Relaxed structures: MgCu2In2S5

In MgCu2In2S5, a fraction x of the In atoms was replaced by Ga. Every composition used one cell of 10 atoms with 2 of these sites, and the atoms and the lattice relaxed.

MgCu2In2S5 (Cm), relaxed in HSE06:
{"group": "Cm", "cell": {"a": 20.574, "b": 3.97, "c": 5.541, "beta": 105.56}, "sites": [["Cu", "2a", 0.1961, 0, 0.2028], ["Cu", "2a", 0.4999, 0.5, 0.001], ["In", "2a", 0.0963, 0.5, 0.6084], ["In", "2a", 0.2977, 0.5, 0.8176], ["Mg", "2a", 0.4041, 0, 0.4151], ["S", "2a", 0.0987, 0, 0.3407], ["S", "2a", 0.1979, 0.5, 0.9801], ["S", "2a", 0.2961, 0, 0.5414], ["S", "2a", 0.4025, 0.5, 0.157], ["S", "2a", 0.4989, 0, 0.7801]]}

MgCu2In2S5 (Cm), relaxed in r2SCAN+D3(BJ):
{"group": "Cm", "cell": {"a": 20.389, "b": 3.936, "c": 5.479, "beta": 105.51}, "sites": [["Cu", "2a", 0.0001, 0, 0.0026], ["Cu", "2a", 0.1959, 0, 0.2014], ["In", "2a", 0.0962, 0.5, 0.6078], ["In", "2a", 0.2978, 0.5, 0.818], ["Mg", "2a", 0.4042, 0, 0.4162], ["S", "2a", 0.0986, 0, 0.3335], ["S", "2a", 0.1977, 0.5, 0.9866], ["S", "2a", 0.2949, 0, 0.5343], ["S", "2a", 0.4043, 0.5, 0.1574], ["S", "2a", 0.4985, 0, 0.7862]]}

MgCu2InGaS5 (Cm), relaxed in PBEsol:
{"group": "Cm", "cell": {"a": 20.093, "b": 3.843, "c": 5.385, "beta": 105.39}, "sites": [["Cu", "2a", 0.0052, 0, 0.0107], ["Cu", "2a", 0.1907, 0, 0.2], ["Ga", "2a", 0.0968, 0.5, 0.6146], ["In", "2a", 0.2945, 0.5, 0.8129], ["Mg", "2a", 0.4074, 0, 0.418], ["S", "2a", 0.006, 0.5, 0.7873], ["S", "2a", 0.0981, 0, 0.3659], ["S", "2a", 0.1908, 0.5, 0.974], ["S", "2a", 0.2932, 0, 0.5177], ["S", "2a", 0.4055, 0.5, 0.143]]}

MgCu2InGaS5 (Cm), relaxed in r2SCAN:
{"group": "Cm", "cell": {"a": 20.185, "b": 3.861, "c": 5.433, "beta": 105.48}, "sites": [["Cu", "2a", 0.3094, 0.5, 0.7996], ["Cu", "2a", 0.4946, 0.5, 0.989], ["Ga", "2a", 0.4034, 0, 0.3845], ["In", "2a", 0.2055, 0, 0.1879], ["Mg", "2a", 0.0927, 0.5, 0.584], ["S", "2a", 0.0956, 0, 0.8555], ["S", "2a", 0.2056, 0.5, 0.4784], ["S", "2a", 0.3091, 0, 0.0301], ["S", "2a", 0.4017, 0.5, 0.6291], ["S", "2a", 0.4943, 0, 0.2177]]}

MgCu2InGaS5 (Cm), relaxed in r2SCAN+D3(BJ):
{"group": "Cm", "cell": {"a": 20.086, "b": 3.841, "c": 5.4, "beta": 105.46}, "sites": [["Cu", "2a", 0.0054, 0, 0.0116], ["Cu", "2a", 0.1907, 0, 0.2004], ["Ga", "2a", 0.0965, 0.5, 0.6151], ["In", "2a", 0.2945, 0.5, 0.812], ["Mg", "2a", 0.4074, 0, 0.4166], ["S", "2a", 0.0056, 0.5, 0.783], ["S", "2a", 0.0983, 0, 0.3705], ["S", "2a", 0.1908, 0.5, 0.97], ["S", "2a", 0.2944, 0, 0.5203], ["S", "2a", 0.4046, 0.5, 0.1448]]}

MgCu2Ga2S5 (Cm), relaxed in PBEsol:
{"group": "Cm", "cell": {"a": 19.648, "b": 3.768, "c": 5.351, "beta": 105.58}, "sites": [["Cu", "2a", 0.0015, 0, 0.007], ["Cu", "2a", 0.196, 0, 0.2052], ["Ga", "2a", 0.0994, 0.5, 0.6121], ["Ga", "2a", 0.2946, 0.5, 0.8153], ["Mg", "2a", 0.4035, 0, 0.4148], ["S", "2a", 0.0058, 0.5, 0.7794], ["S", "2a", 0.0985, 0, 0.3563], ["S", "2a", 0.1976, 0.5, 0.9701], ["S", "2a", 0.293, 0, 0.5556], ["S", "2a", 0.3983, 0.5, 0.1283]]}

MgCu2Ga2S5 (Cm), relaxed in r2SCAN:
{"group": "Cm", "cell": {"a": 19.727, "b": 3.78, "c": 5.397, "beta": 105.68}, "sites": [["Cu", "2a", 0.0016, 0, 0.0076], ["Cu", "2a", 0.1961, 0, 0.2058], ["Ga", "2a", 0.0991, 0.5, 0.6125], ["Ga", "2a", 0.2947, 0.5, 0.8152], ["Mg", "2a", 0.4033, 0, 0.4133], ["S", "2a", 0.0055, 0.5, 0.7744], ["S", "2a", 0.0988, 0, 0.3607], ["S", "2a", 0.1978, 0.5, 0.9655], ["S", "2a", 0.2941, 0, 0.5595], ["S", "2a", 0.3972, 0.5, 0.1298]]}
